Relaxed structures from a DFT study of these cases:
- a Ga vacancy with added H near the interface of amorphous HfO2 on amorphous InGa3Zn2O8
- a Ga vacancy near the interface of amorphous HfO2 on amorphous InGa3Zn2O8

They can include metastable forms and reference structures, such as a clean host or a free molecule. Learned potentials proposed many of the starting structures, and made any amorphous part.

A periodic cell (Ga29Hf40In10O160Zn20, charge -2, net moment 1 μB), relaxed in HSE06:
259
Lattice="11 0 0 0 11 0 0 0 25.96" pbc="T T T"
O 6.348 8.443 0.079
O 1.22 1.295 0.24
Ga 1.864 9.272 0.47
Ga 0.836 4.406 0.636
O 4.491 5.828 0.576
O 4.306 10.988 0.629
O 0.636 7.915 0.747
O 3.527 8.46 0.838
In 9.305 2.514 0.937
Zn 4.675 1.929 0.995
O 10.377 5.676 0.954
O 7.799 10.054 1.423
O 1.972 5.44 1.747
In 9.881 9.845 1.725
O 7.159 5.764 1.799
Zn 7.108 7.946 1.846
Zn 7.085 0.804 1.879
O 1.123 10.242 1.87
O 10.174 0.972 2.147
Ga 1.191 1.284 2.068
O 6.21 2.495 2.063
Ga 4.482 9.732 2.061
O 0.705 3.235 2.244
Ga 0.637 6.698 2.22
O 9.08 7.69 2.209
O 3.133 1.968 2.291
In 3.612 6.696 2.329
Ga 8.945 5.625 2.508
O 8.91 3.729 2.554
Zn 6.101 4.312 2.73
Zn 2.77 3.788 2.759
O 5.242 8.03 2.835
O 1.854 7.738 3.092
O 5.672 10.924 3.06
O 4.315 4.915 3.404
O 10.67 5.803 3.536
O 3.324 10.051 3.47
Ga 1.54 9.501 3.618
Zn 3.975 0.897 3.679
O 10.353 9.587 3.826
Ga 0.253 4.091 3.885
O 1.216 0.821 4.04
O 8.155 0.905 4.029
Zn 8.148 2.853 4.093
O 8.27 6.023 4.287
In 10.163 0.667 4.408
In 9.128 7.918 4.4
Ga 6.898 10.622 4.41
O 7.198 8.831 4.455
O 1.984 4.171 4.601
Ga 5.482 7.92 4.694
O 6.596 3.782 4.756
O 10.191 2.952 4.951
O 3.579 6.956 4.957
Ga 3.489 5.134 5.139
O 1.545 9.237 5.475
O 3.986 1.349 5.576
Ga 7.266 5.282 5.603
O 6.066 6.621 5.838
O 6.354 0.071 6.045
In 1.847 1.042 5.992
Zn 5.258 2.853 6.035
Ga 2.884 8.198 6.121
O 4.664 8.925 6.206
O 9.746 7.886 6.35
O 10.692 0.254 6.515
O 4.221 4.45 6.675
Zn 0.04 9.257 6.721
Ga 4.596 10.798 6.703
Ga 10.589 3.372 6.763
O 10.835 5.149 6.918
O 1.222 2.583 7.171
O 8.174 5.073 7.2
O 6.585 2.453 7.309
O 2.799 10.747 7.287
Ga 9.353 6.489 7.505
Zn 5.875 7.63 7.452
Ga 6.986 0.679 7.739
O 2.23 7.564 7.707
O 9.421 2.426 7.807
Zn 1.109 5.938 8.067
O 8.398 10.473 8.101
Ga 9.906 0.644 8.232
O 5.349 0.015 8.371
O 7.629 7.539 8.367
Ga 4.396 4.723 8.572
In 7.786 3.525 8.712
O 0.457 9.698 8.663
O 4.725 6.735 8.762
Zn 1.977 2.453 8.872
O 10.525 6.799 8.881
Ga 2.256 10.229 8.947
O 3.839 2.995 9.068
Ga 7.967 9.12 9.311
Zn 5.267 1.776 9.37
O 6.115 4.628 9.388
O 2.583 5.522 9.412
Ga 3.07 7.435 9.419
O 7.222 1.545 9.521
O 3.596 9.214 9.687
Ga 10.96 8.299 9.801
O 2.005 0.705 9.967
O 9.917 0.779 10.066
In 6.434 6.624 10.132
O 6.436 8.954 10.292
O 1.417 3.077 10.617
O 1.541 7.864 10.647
O 9.3 8.686 10.554
O 8.815 3.276 10.734
Ga 4.972 10.014 10.744
O 4.801 0.83 10.987
Ga 8.305 1.396 10.982
Zn 0.489 0.301 11.128
Ga 2.007 4.84 11.071
O 8.153 6.083 11.14
In 3.192 2.002 11.412
O 0.315 5.24 11.59
In 10.622 3.253 11.769
O 3.56 4.074 11.754
O 5.128 6.72 11.789
Ga 8.957 7.482 11.986
Zn 7.996 4.42 12.182
O 0.261 9.724 12.192
O 8.026 0.064 12.306
O 7.24 2.053 12.527
Ga 4.782 5.129 12.544
Ga 1.162 8.136 12.537
O 4.749 9.541 12.506
O 10.748 1.368 12.686
O 2.577 0.881 13.018
O 6.308 4.257 13.04
O 2.187 6.497 12.961
O 10.502 7.274 13.012
Zn 5.869 8.099 13.102
Zn 9.785 10.533 13.124
O 7.78 7.86 13.335
O 1.162 3.59 13.456
O 9.507 4.343 13.536
Hf 0.374 5.464 13.699
Zn 3.436 10.21 13.658
Hf 7.102 0.841 14.155
Hf 1.211 1.746 14.209
O 2.038 8.682 14.202
O 4.332 5.253 14.414
O 5.355 2.055 14.764
Zn 8.443 6.818 14.804
Hf 3.188 6.96 14.757
O 8.684 10.69 14.786
O 4.976 7.959 14.914
Hf 5.796 4.023 15.026
O 0.421 0.026 15.27
O 8.051 2.203 15.344
O 1.662 5.679 15.341
O 10.625 2.408 15.396
O 5.905 10.634 15.366
O 7.385 5.16 15.488
O 10.125 5.862 15.483
O 3.196 10.562 15.571
O 2.597 2.294 15.658
Hf 9.241 3.963 15.697
Hf 9.652 0.822 16.106
Hf 4.436 0.98 16.212
Hf 1.456 9.525 16.17
O 7.786 7.78 16.332
Hf 6.055 8.874 16.497
O 2.609 7.696 16.64
O 10.893 8.097 16.702
O 5.48 4.012 17.023
Hf 0.673 6.226 17.023
O 0.022 4.083 17.063
Hf 1.836 3.072 17.327
O 10.051 10.387 17.536
O 5.883 1.223 17.648
O 8.481 4.347 17.567
O 5.362 7.204 17.572
Hf 6.844 5.697 17.757
Hf 9.085 8.512 17.786
O 9.387 1.844 17.902
O 7.436 9.746 17.902
O 2.128 10.101 17.918
O 3.488 1.971 17.997
O 2.221 4.943 18.021
O 4.871 9.737 17.987
O 0.956 1.72 18.506
Hf 3.586 8.119 18.462
O 8.191 6.87 18.744
Hf 5.314 2.905 18.804
Hf 9.979 3.664 18.852
O 10.709 5.789 18.857
O 1.593 7.565 19.021
Hf 10.046 0.446 19.254
Hf 6.381 10.974 19.266
Hf 2.65 0.483 19.366
O 6.053 4.847 19.377
O 10.083 8.453 19.566
O 3.774 6.538 19.749
O 6.909 2.128 19.821
Hf 1.722 5.675 19.925
O 4.614 0.929 20.025
O 3.194 9.47 20.123
O 0.71 3.885 20.193
O 8.784 4.532 20.189
O 0.742 10.818 20.204
O 8.35 10.813 20.155
O 4.223 3.468 20.432
Hf 9.426 6.49 20.434
O 9.803 2.119 20.471
Hf 0.914 8.793 20.565
O 6.141 9.755 20.986
O 2.337 1.675 21.091
Hf 4.7 5.349 21.201
Hf 7.613 3.283 21.328
O 0.361 6.783 21.259
O 8.07 7.689 21.351
Hf 0.515 2.327 21.499
O 2.586 5.536 21.735
Hf 4.339 9.04 21.87
O 10.288 9.468 21.944
Hf 8.112 9.619 21.852
Hf 4.195 2.025 21.985
O 6.6 4.901 21.965
O 5.306 7.186 22.051
O 2.251 8.396 22.145
O 9.074 5.625 22.429
O 6.194 2.138 22.491
O 4.15 10.961 22.488
O 4.222 4.016 22.901
O 8.581 2.864 23.041
Hf 7.268 6.64 22.961
O 0.371 3.514 23.051
Hf 1.581 6.704 23.093
O 0.441 0.93 23.192
O 8.72 10.728 23.521
O 7.318 8.648 23.577
Hf 10.72 10.121 23.756
O 3.203 1.735 23.939
Hf 9.632 4.415 23.971
O 0.274 8.149 23.95
O 4.345 8.965 23.976
O 3.154 6.428 24.311
Hf 6.994 2.171 24.409
O 0.223 5.746 24.408
O 5.875 5.949 24.459
Hf 3.893 10.868 24.535
O 6.059 0.273 24.599
Hf 1.325 2.227 24.57
Hf 4.09 4.546 24.804
O 8.53 6.316 24.765
O 1.927 10.123 24.825
Hf 7.543 10.005 25.207
O 8.095 3.75 25.342
Hf 4.734 7.483 25.289
O 5.362 3.015 25.352
Hf 10.229 7.24 25.406
O 10.673 3.305 25.538
O 2.297 3.875 25.466
O 9.648 9.368 25.536
O 8.098 1.13 25.844
Zn 7.107 5.338 25.909

A periodic cell (Ga29HHf40In10O160Zn20, charge -2), relaxed in r2SCAN:
260
Lattice="11 0 0 0 11 0 0 0 25.96" pbc="T T T"
O 6.295 8.379 0.005
Ga 0.861 4.84 0.185
O 0.641 1.336 0.378
Ga 1.823 9.346 0.549
O 4.52 5.75 0.712
O 4.314 10.984 0.658
O 0.549 8.036 0.795
O 10.276 5.825 0.941
O 3.463 8.456 0.904
Zn 4.79 1.888 0.99
In 9.744 2.435 1.1
O 7.694 9.969 1.314
Zn 7.293 0.856 1.728
O 1.845 5.506 1.656
O 7.188 5.853 1.716
Zn 7.091 7.97 1.792
In 9.786 9.818 1.83
O 1.038 10.356 1.918
Ga 1.413 1.291 2.132
O 6.246 2.593 2.148
Ga 4.526 9.772 2.096
O 3.171 2.026 2.164
Zn 5.776 4.545 2.168
Ga 0.52 6.763 2.255
O 9.042 7.782 2.322
O 0.601 3.038 2.379
O 9.348 0.859 2.477
O 8.888 3.708 2.548
In 3.487 6.763 2.455
Ga 8.9 5.59 2.552
Zn 2.651 3.843 2.682
O 5.255 8.076 2.847
O 5.785 0.049 3.012
O 1.72 7.847 3.14
O 4.26 4.905 3.354
O 3.34 10.169 3.448
O 10.607 5.784 3.544
Zn 4.071 1.006 3.703
Zn 7.606 2.821 3.68
Ga 1.501 9.654 3.721
Ga 0.202 4.067 3.906
O 1.188 0.752 4.037
O 10.329 9.64 3.96
O 8.192 6.038 4.299
In 10.109 0.791 4.535
O 1.942 4.298 4.529
In 9.082 7.941 4.492
Ga 6.777 10.679 4.509
Ga 5.495 7.871 4.705
O 7.136 8.904 4.656
O 8.042 1.03 4.939
O 3.522 6.911 4.854
O 10.278 2.964 5.04
O 6.569 3.632 5.022
Ga 3.507 5.059 5.16
O 3.703 1.957 5.265
Ga 7.283 5.178 5.63
O 1.651 9.329 5.578
O 5.962 6.449 5.734
O 5.931 0.271 6.016
In 1.934 1.163 6.013
Ga 2.809 8.044 6.116
Zn 5.107 2.882 6.164
O 4.626 8.72 6.292
O 9.779 7.882 6.417
O 10.868 0.315 6.545
Zn 0.045 9.296 6.716
Ga 7.54 1.149 6.844
Ga 10.518 3.4 6.825
O 4.115 4.524 6.813
Ga 4.806 10.379 7.13
O 10.686 5.148 7.232
O 1.134 2.612 7.288
O 8.053 5.134 7.323
Zn 5.747 7.311 7.403
O 3.094 10.998 7.398
O 6.381 2.4 7.538
O 9.179 2.309 7.584
Ga 9.244 6.573 7.641
O 2.125 7.471 7.705
O 8.431 10.706 7.689
O 7.473 7.658 8.239
Ga 9.989 0.63 8.26
Zn 0.923 5.948 8.417
O 0.469 9.841 8.646
O 5.845 10.351 8.617
Ga 4.332 4.686 8.735
Zn 1.99 2.582 8.92
In 7.791 3.526 8.893
O 4.664 6.695 8.855
Ga 7.559 9.447 8.852
Ga 2.269 10.311 8.915
O 3.93 2.871 9.13
O 10.342 6.972 9.089
Zn 5.56 1.541 9.183
Ga 2.976 7.415 9.418
O 6.09 4.643 9.53
O 2.531 5.494 9.551
O 3.58 9.195 9.571
O 7.425 1.569 9.7
Ga 10.803 8.586 9.928
O 2.058 0.748 9.986
O 10.08 1.07 10.085
In 6.484 6.641 10.12
O 9.063 9.297 10.054
O 6.57 8.87 10.526
O 8.904 3.879 10.644
H 9.088 6.478 10.639
O 1.473 7.864 10.577
O 1.496 3.147 10.688
Ga 4.988 9.914 10.656
O 4.94 0.74 10.815
Ga 8.391 1.022 11.091
Zn 0.599 0.341 11.164
In 3.403 2.033 11.231
O 8.313 6.771 11.151
Ga 2.041 4.925 11.332
In 10.614 3.186 11.617
Ga 8.144 8.763 11.65
O 0.233 5.236 11.665
O 3.67 4.061 11.758
O 5.233 6.701 11.81
O 0.122 9.57 11.852
Zn 7.997 4.004 12.344
O 8.244 10.591 12.291
O 4.639 9.428 12.394
Ga 4.894 5.108 12.526
Ga 1.153 8.052 12.472
O 7.876 2.016 12.592
O 10.898 1.361 12.736
O 2.228 6.392 12.81
O 2.79 0.913 12.888
O 6.369 4.293 13.201
Zn 5.765 8.07 13.166
O 7.668 8.165 13.316
Zn 10.101 10.465 13.322
O 10.655 7.376 13.405
O 1.236 3.593 13.487
Zn 3.475 10.208 13.592
O 9.521 4.265 13.681
Hf 0.242 5.436 13.719
Hf 1.501 1.789 14.123
O 2.119 8.664 14.053
Hf 7.365 0.874 14.162
O 4.251 5.26 14.354
Zn 8.987 7.465 14.512
Hf 3.155 6.941 14.673
O 5.684 2.055 14.792
O 4.933 7.938 14.94
O 0.4 10.747 14.935
O 8.8 10.676 14.875
Hf 5.613 4.04 15.117
O 1.616 5.707 15.297
O 5.988 10.605 15.274
O 8.471 2.181 15.36
O 3.039 2.455 15.502
O 3.169 10.652 15.476
O 10.027 5.947 15.565
O 7.224 5.098 15.693
Hf 9.043 4.159 15.773
O 0.469 2.038 15.872
Hf 9.894 0.824 16.13
Hf 4.538 0.966 16.132
O 7.949 7.918 16.125
Hf 1.503 9.483 16.086
Hf 6.147 8.859 16.389
O 2.667 7.712 16.583
O 10.946 8.102 16.68
O 10.905 4.09 16.981
Hf 0.624 6.184 16.985
Hf 1.819 2.977 17.135
O 5.335 4 17.12
O 10.124 10.376 17.528
O 5.922 1.221 17.623
O 5.458 7.2 17.557
O 8.419 4.269 17.719
Hf 9.109 8.502 17.723
Hf 6.807 5.624 17.827
O 9.472 1.81 17.919
O 3.46 1.867 17.906
O 4.895 9.735 17.884
O 7.463 9.707 17.899
O 2.102 10.137 17.851
O 2.131 4.841 17.969
Hf 3.65 8.098 18.397
O 1.012 1.835 18.626
O 8.218 6.854 18.669
Hf 5.248 2.835 18.825
Hf 10.046 3.636 18.864
O 10.734 5.764 18.865
O 1.641 7.544 18.991
Hf 6.38 10.94 19.205
Hf 10.042 0.416 19.279
Hf 2.632 0.497 19.312
O 6.076 4.754 19.476
O 10.113 8.438 19.541
O 3.817 6.451 19.647
O 6.895 2.089 19.809
Hf 1.761 5.64 19.873
O 4.599 0.929 19.996
O 3.232 9.43 20.077
O 8.327 10.805 20.128
O 8.848 4.521 20.245
O 0.757 10.785 20.185
O 0.7 3.934 20.328
O 4.144 3.443 20.437
Hf 9.452 6.498 20.415
O 9.828 2.088 20.481
Hf 0.946 8.769 20.503
O 6.114 9.737 20.926
O 2.342 1.602 21.151
Hf 4.72 5.327 21.171
Hf 7.604 3.266 21.273
O 0.388 6.794 21.253
O 8.039 7.679 21.306
Hf 0.543 2.321 21.513
O 2.635 5.592 21.718
Hf 8.077 9.62 21.805
Hf 4.346 9.045 21.851
O 10.236 9.478 21.924
Hf 4.19 2.008 21.999
O 6.622 4.898 21.997
O 5.277 7.181 22.005
O 2.268 8.436 22.144
O 6.209 2.141 22.501
O 9.128 5.708 22.454
O 4.21 10.959 22.518
O 8.68 2.822 22.941
O 4.223 3.978 22.904
Hf 7.235 6.664 22.937
O 0.457 3.48 23.127
Hf 1.62 6.751 23.058
O 0.411 0.932 23.229
O 7.199 8.695 23.494
O 8.651 10.761 23.488
Hf 10.639 10.151 23.729
Hf 9.636 4.389 23.877
O 0.302 8.197 23.944
O 3.161 1.709 24.02
O 4.279 8.922 24.006
Hf 7.102 2.197 24.396
O 3.1 6.364 24.384
O 0.307 5.786 24.504
O 5.797 5.962 24.456
Hf 3.924 10.857 24.556
O 6.069 0.305 24.671
Hf 1.259 2.175 24.654
O 8.479 6.548 24.724
Hf 4.139 4.483 24.792
O 1.931 10.284 24.95
O 8.014 3.927 25.065
Hf 7.49 9.957 25.152
O 5.418 2.996 25.394
Hf 10.187 7.353 25.392
Hf 4.637 7.452 25.351
O 10.663 3.489 25.52
O 2.323 3.821 25.46
O 9.597 9.409 25.505
Zn 7.185 5.482 25.818
O 8.21 1.276 25.877

A periodic cell (Ga29HHf40In10O160Zn20), relaxed in r2SCAN:
260
Lattice="11 0 0 0 11 0 0 0 25.96" pbc="T T T"
O 6.283 8.376 0.003
Ga 0.857 4.836 0.191
O 0.624 1.336 0.382
Ga 1.806 9.35 0.546
O 4.51 5.735 0.73
O 4.293 10.986 0.664
O 0.507 8.062 0.828
O 3.443 8.451 0.904
Zn 4.764 1.89 0.984
O 10.265 5.826 0.95
In 9.729 2.433 1.095
O 7.673 9.959 1.316
Zn 7.269 0.846 1.724
O 1.83 5.506 1.672
O 7.175 5.855 1.696
Zn 7.07 7.958 1.775
In 9.783 9.805 1.811
O 1.046 10.366 1.926
Ga 1.402 1.297 2.128
Zn 5.706 4.573 2.076
Ga 4.503 9.771 2.095
O 3.158 2.033 2.181
O 6.206 2.616 2.158
Ga 0.504 6.765 2.268
O 9.005 7.779 2.32
O 0.586 3.04 2.388
O 9.326 0.846 2.462
Ga 8.885 5.588 2.526
In 3.467 6.768 2.455
O 8.868 3.704 2.552
Zn 2.637 3.849 2.704
O 5.233 8.076 2.851
O 5.773 0.059 3.009
O 1.707 7.844 3.159
O 4.249 4.914 3.383
O 3.34 10.161 3.473
O 10.579 5.789 3.555
Zn 4.048 1.01 3.702
Zn 7.542 2.851 3.651
Ga 1.493 9.655 3.718
Ga 0.18 4.071 3.905
O 1.17 0.754 4.046
O 10.316 9.628 3.95
O 8.15 6.031 4.274
In 10.082 0.786 4.494
In 9.046 7.939 4.47
Ga 6.74 10.658 4.507
O 1.918 4.293 4.561
Ga 5.449 7.871 4.71
O 7.093 8.887 4.692
O 8.018 0.992 4.934
O 3.489 6.93 4.884
O 10.254 2.955 5.034
O 6.625 3.532 5.157
Ga 3.48 5.077 5.177
O 3.685 1.927 5.294
Ga 7.234 5.183 5.582
O 1.64 9.365 5.591
O 5.892 6.418 5.716
O 5.905 0.258 6.035
In 1.901 1.143 6.014
Ga 2.779 8.065 6.136
Zn 5.056 2.878 6.191
O 9.727 7.893 6.406
O 4.604 8.716 6.351
O 10.794 0.292 6.522
Zn 0.018 9.28 6.683
Ga 7.503 1.157 6.788
Ga 10.477 3.381 6.809
O 4.083 4.514 6.844
Ga 4.77 10.39 7.159
O 1.059 2.559 7.316
O 10.584 5.12 7.275
O 7.964 5.203 7.296
O 3.057 0.008 7.43
Zn 5.681 7.25 7.401
O 6.317 2.345 7.625
O 9.092 2.298 7.562
Ga 9.182 6.612 7.638
O 2.059 7.489 7.715
O 8.322 10.759 7.779
Ga 9.965 0.585 8.216
O 7.407 7.662 8.227
Zn 0.845 5.957 8.401
In 7.766 3.631 8.727
O 0.393 9.871 8.65
O 5.789 10.442 8.689
Ga 4.23 4.684 8.773
O 4.592 6.67 8.882
Ga 7.497 9.424 8.856
Ga 2.209 10.311 8.924
Zn 1.831 2.595 8.986
O 10.284 7.014 9.077
Zn 5.483 1.618 9.227
O 3.832 2.842 9.152
Ga 2.899 7.406 9.424
O 2.424 5.473 9.542
O 6.033 4.623 9.572
O 3.525 9.191 9.576
Ga 10.739 8.605 9.938
O 1.991 0.742 10.008
O 9.926 1.03 10.04
O 7.177 2.007 10.09
In 6.411 6.633 10.14
O 8.993 9.341 10.093
O 8.827 3.978 10.541
O 6.496 8.827 10.496
O 1.413 7.888 10.584
Ga 4.956 9.923 10.6
O 1.292 3.111 10.743
O 4.879 0.771 10.817
H 9.024 6.425 10.791
Ga 8.341 0.947 11.044
Zn 0.488 0.411 11.136
O 8.225 6.821 11.177
In 3.283 2.049 11.255
Ga 1.884 4.867 11.33
O 3.584 4.105 11.64
Zn 7.345 3.59 11.675
O 0.109 5.27 11.701
Ga 8.069 8.785 11.65
In 10.35 3.243 11.884
O 5.181 6.737 11.855
O 0.066 9.596 11.859
O 7.838 10.636 12.236
O 4.665 9.508 12.384
Ga 4.742 5.135 12.526
Ga 1.135 8.059 12.476
O 8.224 2.054 12.571
O 10.95 1.352 12.767
O 2.187 6.39 12.819
O 2.839 0.93 12.941
O 6.207 4.141 12.998
Zn 5.75 8.108 13.159
O 7.653 8.242 13.349
O 1.371 3.673 13.424
O 10.639 7.408 13.437
Zn 10.308 10.439 13.43
Zn 3.48 10.22 13.628
O 9.728 4.142 13.788
Hf 0.28 5.475 13.788
O 2.139 8.675 14.027
Hf 7.407 0.822 14.114
Hf 1.534 1.883 14.119
O 4.292 5.28 14.367
Zn 8.995 7.473 14.545
O 5.716 2.028 14.723
Hf 3.165 6.955 14.689
O 8.902 10.668 14.765
O 4.941 7.976 14.91
O 0.503 10.793 15.009
Hf 5.687 4.018 15.056
O 1.655 5.71 15.338
O 6.087 10.608 15.271
O 8.456 2.13 15.362
O 3.038 2.431 15.512
O 3.276 10.588 15.523
O 7.29 5.058 15.58
O 10.048 5.953 15.576
O 0.419 2.144 15.81
Hf 9.107 4.105 15.764
Hf 9.926 0.842 16.121
Hf 4.58 0.989 16.119
O 7.957 7.908 16.124
Hf 1.546 9.48 16.14
Hf 6.159 8.866 16.415
O 2.704 7.721 16.584
O 10.973 8.11 16.686
O 5.38 3.948 17.042
O 10.933 4.119 17.019
Hf 0.647 6.194 17.032
Hf 1.823 2.988 17.15
O 5.461 7.179 17.514
O 10.126 10.382 17.513
O 5.934 1.206 17.617
O 8.425 4.271 17.697
Hf 9.129 8.498 17.735
Hf 6.833 5.617 17.794
O 9.496 1.823 17.899
O 3.481 1.878 17.906
O 4.932 9.71 17.921
O 7.483 9.701 17.893
O 2.124 10.134 17.879
O 2.157 4.839 17.992
Hf 3.671 8.084 18.42
O 1.026 1.814 18.592
O 8.221 6.851 18.662
Hf 5.265 2.839 18.807
Hf 10.039 3.647 18.876
O 10.735 5.771 18.884
O 1.646 7.532 18.98
Hf 6.391 10.936 19.215
Hf 10.053 0.42 19.268
Hf 2.651 0.51 19.325
O 6.059 4.773 19.417
O 10.121 8.441 19.541
O 3.829 6.458 19.658
O 6.905 2.092 19.8
Hf 1.764 5.633 19.897
O 4.614 0.929 19.997
O 3.238 9.424 20.085
O 8.341 10.802 20.121
O 8.834 4.526 20.24
O 0.761 10.79 20.185
O 0.703 3.923 20.322
O 4.169 3.441 20.429
Hf 9.451 6.498 20.427
O 9.831 2.091 20.472
Hf 0.958 8.773 20.508
O 6.122 9.74 20.931
O 2.345 1.615 21.143
Hf 4.73 5.322 21.166
Hf 7.619 3.248 21.281
O 0.394 6.794 21.259
O 8.041 7.681 21.307
Hf 0.541 2.313 21.524
O 2.646 5.592 21.728
Hf 8.085 9.623 21.806
Hf 4.352 9.042 21.858
O 10.247 9.473 21.929
Hf 4.198 2.007 21.995
O 6.629 4.893 21.972
O 5.282 7.176 22.009
O 2.269 8.434 22.149
O 6.216 2.137 22.501
O 9.129 5.704 22.454
O 4.207 10.958 22.519
O 8.692 2.808 22.946
O 4.228 3.971 22.896
Hf 7.229 6.664 22.931
O 0.464 3.482 23.13
Hf 1.617 6.753 23.065
O 0.411 0.934 23.228
O 7.191 8.695 23.489
O 8.65 10.761 23.491
Hf 10.644 10.15 23.734
Hf 9.64 4.384 23.875
O 3.16 1.713 24.023
O 0.31 8.199 23.961
O 4.271 8.919 24.012
Hf 7.096 2.193 24.398
O 3.093 6.354 24.397
O 0.304 5.786 24.515
O 5.785 5.955 24.457
Hf 3.915 10.859 24.555
O 6.059 0.304 24.677
Hf 1.257 2.173 24.66
O 8.474 6.558 24.72
Hf 4.13 4.472 24.779
O 1.916 10.291 24.949
O 8.015 3.922 25.061
Hf 7.48 9.951 25.141
Hf 4.623 7.447 25.346
O 5.415 2.997 25.401
Hf 10.18 7.35 25.393
O 10.658 3.49 25.526
O 2.319 3.817 25.471
O 9.585 9.41 25.506
Zn 7.188 5.48 25.799
O 8.186 1.274 25.897
